Relaxed structures: LiAgSnSb2

In LiAgSnSb2, a fraction x of the Sb atoms was replaced by As. Every composition used one cell of 10 atoms with 4 of these sites, and the atoms and the lattice relaxed.

LiAgSnSbAs (Pmm2), relaxed in PBE (VASP):
{"group": "Pmm2", "cell": {"a": 4.521, "b": 4.669, "c": 6.163}, "sites": [["Ag", "1b", 0, 0.5, 0.0133], ["As", "1d", 0.5, 0.5, 0.2364], ["Li", "1b", 0, 0.5, 0.4907], ["Sb", "1a", 0, 0, 0.7779], ["Sn", "1c", 0.5, 0, 0.4818]]}

LiAgSnAs2 (P-4m2), relaxed in PBE (VASP):
{"group": "P-4m2", "cell": {"a": 4.44, "c": 6.018}, "sites": [["Ag", "1a", 0, 0, 0], ["As", "2g", 0, 0.5, 0.2348], ["Li", "1d", 0, 0, 0.5], ["Sn", "1c", 0.5, 0.5, 0.5]]}
